Relaxed structures from a DFT study of F on O's site in amorphous InGaZnO4 (cooled at 3 K/ps)

They can include metastable forms and reference structures, such as a clean host or a free molecule. Learned potentials proposed many of the starting structures, and made any amorphous part.

A periodic cell (FGa24In24O95Zn24, charge +1), relaxed in r2SCAN:
168
Lattice="12.9457 0 0 0 12.9457 0 0 0 12.9457" pbc="T T T"
Zn 3.475 4.874 0.037
Zn 3.381 7.93 0.048
O 2.296 6.308 0.098
In 11.151 8.378 0.121
O 8.309 12.852 0.086
O 5.525 1.159 0.265
Zn 1.022 2.421 0.287
O 5.237 7.839 0.33
O 12.442 6.638 0.509
Ga 4.67 12.433 0.705
O 5.157 4.311 0.822
O 9.511 7.367 0.781
In 2.253 10.424 0.799
Ga 9.787 0.559 0.946
Ga 12.023 4.833 0.959
Zn 12.372 11.474 1
Zn 7.17 2.04 1.329
In 6.348 5.878 1.425
O 12.323 9.521 1.367
O 7.665 9.972 1.428
In 4.258 2.44 1.564
Ga 9.461 3.724 1.593
Zn 5.803 9.325 1.606
O 4.345 10.743 1.579
O 10.897 12.372 1.825
In 1.187 6.808 1.95
Ga 8.633 8.486 1.896
O 2.42 8.588 1.955
O 1.184 11.673 2.042
O 0.872 1.907 2.108
O 7.901 4.515 2.081
O 3.837 0.442 2.165
O 9.118 1.9 2.183
O 0.579 4.849 2.178
O 7.099 7.586 2.332
O 10.974 4.283 2.414
Zn 1.971 0.452 2.624
O 6.045 2.284 2.854
Ga 1.22 3.41 3.077
O 3.102 3.446 3.112
O 3.01 6.276 3.107
Ga 11.907 9.155 3.095
O 9.966 9.003 3.194
O 12.792 7.594 3.427
O 5.689 5.603 3.55
Ga 3.295 8.063 3.523
O 4.942 8.858 3.538
Zn 4.517 10.859 3.579
Zn 11.126 12.177 3.668
Ga 3.97 4.906 3.845
Ga 5.805 0.891 3.994
Zn 1.099 11.266 4.001
In 7.611 4.588 4.102
O 12.235 10.637 4.116
O 5.943 12.016 4.112
Zn 9.275 1.672 4.257
Zn 11.386 4.297 4.293
In 6.488 7.587 4.344
O 8.415 6.528 4.517
O 1.343 0.232 4.605
O 0.146 3.363 4.608
Ga 9.239 9.736 4.692
O 2.931 10.925 4.762
O 9.481 3.551 4.874
O 9.458 11.529 4.944
O 11.063 0.721 4.996
O 7.515 1.053 5.024
O 4.353 1.312 5.062
O 2.342 8.007 5.064
O 7.522 9.366 5.064
In 0.398 7.069 5.338
O 11.391 5.953 5.416
Zn 7.379 11.947 5.422
In 0.166 1.609 5.646
O 3.968 4.452 5.644
Ga 9.713 6.593 5.741
O 6.827 4.118 5.881
In 3.054 12.803 5.922
F 10.047 8.527 6.026
Ga 3.874 2.708 6.204
O 5.973 7.343 6.333
Ga 10.442 12.412 6.309
Zn 6.831 2.244 6.416
In 2.162 9.598 6.379
O 0.242 8.749 6.542
O 2.275 1.914 6.741
Ga 9.382 3.796 6.753
In 5.502 5.38 6.888
O 0.839 5.726 6.871
In 6.997 9.092 7.107
O 11.51 11.169 7.098
O 9.127 5.595 7.178
O 7.586 11.297 7.208
O 1.818 11.505 7.206
O 11.152 3.587 7.265
Zn 11.947 5.346 7.398
O 5.215 2.481 7.498
O 9.928 0.532 7.683
O 12.828 1.106 7.701
O 8.278 2.654 7.653
O 4.353 12.721 7.695
In 11.676 9.149 7.843
O 3.079 8.443 7.867
In 2.094 6.59 8.185
O 11.369 7.074 8.234
Zn 11.121 1.986 8.349
O 3.853 5.533 8.273
Zn 6.073 11.744 8.301
O 5.578 9.859 8.354
In 0.006 11.983 8.381
O 8.05 8.139 8.603
Zn 3.067 11.731 8.747
In 1.625 1.807 8.777
O 6.442 5.333 8.838
Ga 4.971 1.378 9.005
In 8.356 6.075 9.076
Ga 4.325 8.851 9.143
O 0.178 10.063 9.32
In 9.331 12.453 9.345
Ga 7.735 2.812 9.37
O 10.344 9.613 9.406
O 1.579 12.676 9.662
O 3.402 1.719 9.814
Ga 4.877 5.703 9.762
O 1.367 3.54 9.896
O 5.72 12.802 9.92
Ga 11.235 7.005 10.045
Ga 8.62 9.24 9.975
O 3.468 10.291 10.022
O 11.38 12.426 10.02
O 8.722 4.188 10.081
O 1.889 7.35 10.062
O 6.135 2.465 10.18
O 11.401 2.604 10.202
O 8.588 1.292 10.268
O 5.03 7.526 10.309
Zn 1.672 9.316 10.333
O 8.186 11.085 10.289
O 12.381 5.607 10.444
O 9.514 6.894 10.643
Ga 12.708 3.821 10.731
In 11.671 10.46 10.894
Zn 3.068 3.158 10.987
Zn 4.665 11.421 11.039
O 4.443 4.641 11.162
O 12.112 8.225 11.19
Zn 11.851 0.88 11.302
In 9.625 2.916 11.516
O 7.566 8.873 11.491
Ga 1.554 12.595 11.54
In 6.872 0.76 11.589
In 0.763 6.779 11.678
Ga 6.274 7.643 11.74
O 0.733 1.237 11.76
Zn 6.192 3.938 11.926
O 7.006 5.966 12.231
O 2.008 9.016 12.235
O 0.262 11.374 12.166
Zn 8.991 6.06 12.348
O 10.188 10.163 12.356
O 5.957 11.604 12.403
O 3.129 12.06 12.387
In 8.069 10.805 12.504
O 7.676 2.787 12.552
O 12.868 3.882 12.564
O 10.703 1.556 12.688
O 2.889 2.996 12.932
O 10.067 4.494 12.926

A periodic cell (FGa24In24O95Zn24, charge +1), relaxed in HSE06:
168
Lattice="12.9457 0 0 0 12.9457 0 0 0 12.9457" pbc="T T T"
Zn 3.483 4.879 0.019
O 2.285 6.305 0.1
Zn 3.371 7.924 0.062
In 11.156 8.382 0.12
O 8.296 12.85 0.09
O 5.516 1.158 0.237
Zn 1.035 2.433 0.281
O 5.233 7.865 0.32
O 12.448 6.636 0.522
Ga 4.659 12.441 0.688
O 5.159 4.328 0.827
O 9.519 7.384 0.768
In 2.282 10.426 0.817
Ga 9.784 0.553 0.942
Ga 12.028 4.834 0.97
Zn 12.371 11.457 1.004
Zn 7.173 1.976 1.312
In 6.371 5.862 1.441
O 12.301 9.511 1.378
O 7.666 9.956 1.401
In 4.262 2.445 1.552
Ga 9.454 3.72 1.597
Zn 5.798 9.332 1.592
O 4.343 10.758 1.581
O 10.9 12.383 1.824
Ga 8.633 8.483 1.891
In 1.188 6.803 1.96
O 2.42 8.578 1.961
O 1.19 11.657 2.039
O 3.81 0.459 2.116
O 0.883 1.923 2.104
O 7.913 4.521 2.116
O 9.118 1.898 2.177
O 0.575 4.854 2.198
O 7.111 7.573 2.334
O 10.97 4.279 2.409
Zn 1.956 0.451 2.611
O 6.033 2.245 2.822
Ga 1.231 3.413 3.081
O 3.111 3.46 3.099
O 2.999 6.279 3.139
Ga 11.899 9.146 3.102
O 9.959 9.002 3.196
O 12.804 7.599 3.439
Ga 3.293 8.064 3.529
O 4.94 8.854 3.53
O 5.693 5.609 3.553
Zn 4.519 10.856 3.589
Zn 11.11 12.163 3.668
Ga 3.976 4.908 3.849
Ga 5.805 0.893 3.999
Zn 1.099 11.265 4.001
In 7.631 4.621 4.127
O 12.234 10.632 4.108
O 5.949 12.021 4.088
Zn 9.268 1.684 4.256
Zn 11.403 4.307 4.286
In 6.489 7.594 4.334
O 8.421 6.54 4.541
O 1.344 0.229 4.606
O 0.15 3.339 4.605
Ga 9.237 9.725 4.699
O 2.933 10.931 4.78
O 9.483 3.558 4.888
O 11.062 0.706 5.007
O 7.509 1.061 5.02
O 9.464 11.514 4.957
O 4.344 1.298 5.056
O 2.338 8.039 5.066
O 7.526 9.349 5.065
In 0.408 7.1 5.349
O 11.403 5.961 5.415
Zn 7.379 11.944 5.401
In 0.164 1.592 5.636
O 3.98 4.437 5.644
Ga 9.729 6.595 5.75
O 6.816 4.137 5.878
In 3.043 12.802 5.925
F 10.053 8.522 6.02
Ga 3.882 2.694 6.202
O 5.965 7.346 6.312
Ga 10.444 12.404 6.321
Zn 6.851 2.267 6.416
In 2.162 9.605 6.392
O 0.241 8.777 6.538
O 2.281 1.908 6.738
Ga 9.407 3.803 6.764
In 5.495 5.397 6.879
O 0.858 5.767 6.874
In 6.988 9.085 7.1
O 11.501 11.169 7.13
O 9.15 5.599 7.186
O 7.542 11.273 7.176
O 1.801 11.506 7.204
O 11.167 3.598 7.278
Zn 11.969 5.357 7.392
O 5.222 2.447 7.485
O 9.93 0.523 7.694
O 12.836 1.102 7.688
O 8.292 2.671 7.657
O 4.332 12.706 7.685
O 3.064 8.449 7.88
In 11.7 9.152 7.863
In 2.104 6.599 8.203
O 11.405 7.083 8.242
Zn 11.139 1.989 8.348
O 3.86 5.555 8.272
Zn 6.037 11.723 8.273
O 5.578 9.831 8.354
In 0.001 11.986 8.389
O 8.057 8.142 8.584
Zn 3.042 11.732 8.747
In 1.627 1.806 8.761
O 6.443 5.36 8.819
Ga 4.971 1.366 8.997
In 8.356 6.075 9.067
Ga 4.319 8.848 9.151
O 0.174 10.073 9.334
Ga 7.734 2.808 9.369
O 10.366 9.555 9.43
In 9.348 12.487 9.376
O 1.563 12.688 9.664
O 3.4 1.722 9.784
Ga 4.889 5.71 9.758
O 1.348 3.511 9.898
O 5.719 12.793 9.904
Ga 11.239 7.013 10.047
Ga 8.621 9.243 9.956
O 3.468 10.292 10.014
O 11.381 12.424 10.026
O 8.698 4.185 10.09
O 1.872 7.345 10.076
O 6.136 2.447 10.162
O 11.389 2.61 10.21
O 8.577 1.295 10.277
O 5.031 7.525 10.313
O 8.229 11.088 10.283
Zn 1.67 9.314 10.353
O 12.38 5.606 10.458
O 9.518 6.863 10.624
Ga 12.699 3.819 10.737
In 11.66 10.46 10.896
Zn 3.076 3.147 10.973
Zn 4.661 11.427 11.036
O 4.453 4.639 11.147
O 12.116 8.214 11.207
Zn 11.852 0.891 11.309
In 9.608 2.922 11.522
O 7.562 8.882 11.464
Ga 1.537 12.583 11.542
In 6.858 0.758 11.576
In 0.751 6.766 11.687
Ga 6.275 7.654 11.747
O 0.729 1.222 11.785
Zn 6.196 3.947 11.943
O 0.234 11.38 12.156
O 7.005 5.984 12.254
Zn 8.996 6.064 12.343
O 2.027 9.047 12.251
O 10.192 10.164 12.358
O 5.956 11.607 12.398
O 3.12 12.054 12.378
In 8.074 10.805 12.493
O 7.668 2.783 12.552
O 12.856 3.883 12.57
O 10.671 1.549 12.672
O 2.901 3.006 12.921
O 10.047 4.484 12.931

A periodic cell (FGa24In24O95Zn24, charge -1), relaxed in r2SCAN:
168
Lattice="12.9457 0 0 0 12.9457 0 0 0 12.9457" pbc="T T T"
Zn 3.478 4.888 0.044
Zn 3.383 7.925 -0.001
O 2.283 6.317 0.082
In 11.158 8.381 0.146
O 5.472 1.152 0.176
Zn 1.022 2.458 0.222
O 8.236 12.932 0.196
O 5.234 7.825 0.314
O 12.424 6.616 0.521
Ga 4.651 12.431 0.665
O 5.152 4.334 0.843
O 9.497 7.415 0.825
In 2.286 10.423 0.815
Ga 9.828 0.551 0.953
Ga 12.02 4.816 0.953
Zn 12.358 11.427 1.002
Zn 7.228 1.774 1.253
In 6.364 5.907 1.446
O 12.346 9.488 1.405
O 7.661 10.031 1.436
In 4.293 2.429 1.546
Ga 9.449 3.718 1.605
Zn 5.823 9.319 1.592
O 4.372 10.748 1.582
O 10.893 12.339 1.834
In 1.173 6.814 1.944
O 0.866 1.93 2.046
O 2.43 8.577 1.951
Ga 8.655 8.573 1.965
O 1.18 11.666 2.014
O 3.784 0.441 2.081
O 7.918 4.556 2.078
O 0.604 4.834 2.139
O 9.171 1.901 2.171
O 7.087 7.659 2.326
O 10.983 4.271 2.409
Zn 1.935 0.459 2.567
O 6.094 2.128 2.758
Ga 1.231 3.402 3.057
O 3.121 3.439 3.09
O 2.988 6.268 3.131
Ga 11.849 9.108 3.122
O 9.943 9.083 3.246
O 12.777 7.556 3.423
O 5.692 5.615 3.541
Ga 3.28 8.056 3.538
O 4.93 8.841 3.566
Zn 4.552 10.836 3.607
Zn 10.929 11.937 3.663
Ga 3.983 4.904 3.837
Ga 5.915 0.832 4.019
Zn 1.086 11.261 3.97
In 7.661 4.609 4.108
O 12.263 10.588 4.12
Zn 9.358 1.667 4.245
O 5.984 11.953 4.194
Zn 11.386 4.35 4.296
In 6.523 7.614 4.356
O 8.403 6.511 4.504
O 1.348 0.235 4.551
O 0.14 3.343 4.574
O 2.92 10.919 4.744
O 11.062 0.654 4.91
O 9.514 3.549 4.86
O 7.611 1.018 4.962
O 4.4 1.265 5.008
O 9.498 11.342 5.02
O 2.295 8.025 5.062
Ga 9.409 9.382 5.128
O 7.512 9.415 5.207
O 11.38 5.959 5.42
In 0.353 7.071 5.357
Zn 7.511 11.809 5.437
In 0.111 1.563 5.574
O 3.981 4.415 5.63
Ga 9.764 6.903 5.71
O 6.803 3.992 5.805
In 3.035 12.801 5.879
Ga 3.939 2.656 6.151
O 5.992 7.217 6.334
Ga 10.45 12.392 6.272
Zn 6.958 2.131 6.418
In 2.093 9.607 6.38
O 0.188 8.749 6.565
O 2.323 1.902 6.689
Ga 9.403 3.912 6.716
In 5.553 5.254 6.888
O 0.85 5.743 6.894
O 9.097 5.701 7.112
O 11.574 11.204 7.074
In 7.119 8.808 7.176
F 9.276 9.709 7.245
O 1.783 11.52 7.184
O 11.151 3.664 7.282
Zn 11.928 5.421 7.42
O 7.647 12.061 7.385
O 5.283 2.425 7.451
O 10.041 0.608 7.596
O 12.855 1.143 7.66
O 8.33 2.737 7.653
O 4.28 12.73 7.673
O 3.094 8.456 7.846
In 11.514 9.196 7.761
In 2.131 6.59 8.191
O 11.335 7.118 8.211
O 5.673 9.857 8.18
Zn 5.966 11.774 8.174
Zn 11.133 2.038 8.312
O 3.898 5.531 8.268
In 12.922 12.012 8.41
In 1.629 1.853 8.71
Zn 3.01 11.728 8.731
O 6.493 5.231 8.84
O 7.846 8.002 8.894
Ga 4.957 1.375 8.975
In 8.445 5.996 9.097
Ga 4.408 8.882 9.053
In 9.056 12.495 9.053
Ga 7.688 2.849 9.341
O 0.15 10.072 9.32
O 10.435 9.223 9.633
Ga 4.941 5.709 9.745
O 1.574 12.707 9.659
O 3.391 1.791 9.754
O 1.341 3.57 9.867
O 3.524 10.281 9.944
O 11.285 12.389 9.931
O 5.662 12.789 9.896
Ga 11.21 7.226 10.037
O 8.714 4.152 10.118
O 1.9 7.321 10.081
Ga 8.635 9.183 10.075
O 8.519 1.273 10.208
O 6.099 2.467 10.152
O 11.383 2.609 10.183
O 5.083 7.55 10.258
Zn 1.646 9.286 10.315
O 8.328 11.041 10.301
O 12.314 5.66 10.364
Ga 12.656 3.875 10.664
O 9.55 6.821 10.709
In 11.641 10.494 10.895
Zn 3.068 3.209 10.952
Zn 4.654 11.416 11.016
Zn 11.819 0.83 11.196
O 4.468 4.678 11.164
O 12.22 8.244 11.283
In 6.826 0.767 11.52
In 9.603 2.871 11.515
Ga 1.53 12.604 11.539
O 7.583 8.894 11.6
O 0.685 1.237 11.74
In 0.723 6.675 11.653
Ga 6.295 7.644 11.733
Zn 6.203 3.958 11.978
O 7.021 5.968 12.249
O 2.107 9.101 12.198
O 0.23 11.396 12.156
O 3.125 12.059 12.35
Zn 9.019 6.063 12.413
O 10.22 10.214 12.431
O 5.965 11.606 12.368
O 7.659 2.759 12.54
O 12.888 3.949 12.501
In 8.093 10.856 12.523
O 10.702 1.489 12.627
O 2.9 3.013 12.898
O 10.069 4.452 12.93

A periodic cell (FGa24In24O95Zn24, charge -1), relaxed in HSE06:
168
Lattice="12.9457 0 0 0 12.9457 0 0 0 12.9457" pbc="T T T"
Zn 3.485 4.889 0.024
Zn 3.37 7.921 0.013
O 5.459 1.15 0.147
O 2.274 6.314 0.08
In 11.161 8.391 0.138
Zn 1.032 2.459 0.219
O 8.227 12.924 0.198
O 5.229 7.851 0.304
O 12.434 6.617 0.53
Ga 4.643 12.439 0.653
O 5.155 4.347 0.846
O 9.509 7.43 0.815
In 2.317 10.427 0.835
Ga 9.822 0.545 0.949
Ga 12.03 4.821 0.965
Zn 12.36 11.415 1.004
Zn 7.229 1.735 1.234
O 12.311 9.483 1.416
O 7.665 10.012 1.41
In 4.295 2.431 1.53
In 6.385 5.89 1.465
Ga 9.451 3.717 1.613
Zn 5.822 9.323 1.58
O 4.373 10.764 1.593
O 10.891 12.344 1.831
O 3.764 0.458 2.042
O 0.879 1.943 2.047
In 1.174 6.812 1.954
O 2.431 8.568 1.954
Ga 8.659 8.569 1.965
O 1.187 11.652 2.012
O 7.927 4.552 2.115
O 9.177 1.902 2.165
O 0.603 4.842 2.16
O 7.098 7.644 2.329
O 10.983 4.28 2.407
Zn 1.926 0.456 2.562
O 6.08 2.086 2.724
Ga 1.242 3.406 3.059
O 3.13 3.454 3.074
Ga 11.834 9.1 3.131
O 2.981 6.273 3.157
O 9.931 9.071 3.262
O 12.789 7.567 3.433
O 5.695 5.619 3.542
Ga 3.279 8.058 3.543
O 4.931 8.836 3.561
Zn 4.564 10.831 3.629
Zn 10.925 11.934 3.661
Ga 3.988 4.907 3.838
Ga 5.909 0.831 4.017
Zn 1.085 11.26 3.971
In 7.683 4.64 4.138
O 12.259 10.586 4.11
Zn 9.357 1.68 4.241
O 5.996 11.958 4.199
Zn 11.404 4.36 4.294
In 6.524 7.618 4.348
O 8.407 6.528 4.532
O 1.348 0.231 4.555
O 0.146 3.321 4.572
O 2.924 10.927 4.762
O 11.065 0.646 4.915
O 7.604 1.038 4.949
O 9.521 3.558 4.872
O 4.39 1.252 4.999
O 9.495 11.345 5.034
O 2.29 8.058 5.059
Ga 9.396 9.389 5.145
O 7.506 9.391 5.225
O 11.395 5.972 5.421
In 0.359 7.104 5.367
Zn 7.52 11.852 5.452
In 0.11 1.548 5.564
O 3.986 4.4 5.625
Ga 9.781 6.91 5.73
O 6.791 4.01 5.801
In 3.028 12.799 5.886
Ga 3.943 2.642 6.143
O 5.977 7.205 6.312
Ga 10.467 12.384 6.277
Zn 6.971 2.152 6.415
In 2.097 9.615 6.393
O 0.193 8.771 6.569
O 2.33 1.894 6.687
Ga 9.433 3.915 6.727
In 5.538 5.258 6.881
O 0.871 5.784 6.893
O 9.125 5.7 7.128
O 11.581 11.198 7.085
In 7.106 8.765 7.172
O 1.775 11.519 7.186
O 11.171 3.669 7.295
F 9.252 9.734 7.26
O 5.284 2.401 7.432
Zn 11.953 5.429 7.411
O 7.624 12.126 7.396
O 10.057 0.593 7.604
O 12.866 1.137 7.644
O 8.345 2.749 7.648
O 4.275 12.715 7.665
O 3.098 8.462 7.848
In 11.528 9.198 7.776
In 2.139 6.609 8.201
O 11.376 7.127 8.219
O 5.688 9.832 8.18
Zn 5.957 11.749 8.178
Zn 11.149 2.034 8.315
O 3.894 5.548 8.268
In 12.918 12.012 8.419
In 1.63 1.851 8.695
Zn 2.996 11.736 8.732
O 6.483 5.258 8.82
O 7.866 7.988 8.877
Ga 4.957 1.358 8.955
In 9.04 12.502 9.041
In 8.436 5.979 9.096
Ga 4.408 8.885 9.057
Ga 7.698 2.818 9.335
O 0.14 10.08 9.333
O 10.438 9.209 9.635
O 3.392 1.791 9.718
Ga 4.943 5.717 9.738
O 1.561 12.715 9.662
O 1.325 3.533 9.874
O 3.526 10.283 9.935
O 11.29 12.389 9.926
O 5.648 12.778 9.895
Ga 11.215 7.213 10.037
Ga 8.633 9.189 10.048
O 6.101 2.441 10.118
O 8.685 4.137 10.122
O 1.886 7.327 10.087
O 8.509 1.257 10.207
O 11.369 2.617 10.192
O 5.088 7.552 10.258
Zn 1.64 9.292 10.334
O 8.342 11.041 10.287
O 12.33 5.653 10.38
Ga 12.652 3.866 10.678
O 9.56 6.779 10.688
Zn 3.08 3.19 10.938
In 11.619 10.502 10.886
Zn 4.641 11.422 11.024
O 4.479 4.674 11.149
Zn 11.81 0.836 11.199
O 12.213 8.231 11.288
In 6.809 0.768 11.505
In 9.586 2.875 11.521
Ga 1.51 12.589 11.542
O 7.581 8.896 11.569
In 0.717 6.677 11.658
Ga 6.295 7.652 11.741
O 0.674 1.216 11.765
Zn 6.21 3.974 11.989
O 0.2 11.396 12.145
O 2.125 9.132 12.214
O 7.021 5.983 12.274
O 3.112 12.054 12.348
Zn 9.026 6.071 12.411
O 10.213 10.21 12.415
O 5.962 11.602 12.371
O 7.645 2.747 12.527
O 12.87 3.938 12.516
In 8.09 10.85 12.508
O 10.668 1.481 12.612
O 2.908 3.019 12.885
O 10.044 4.442 12.936
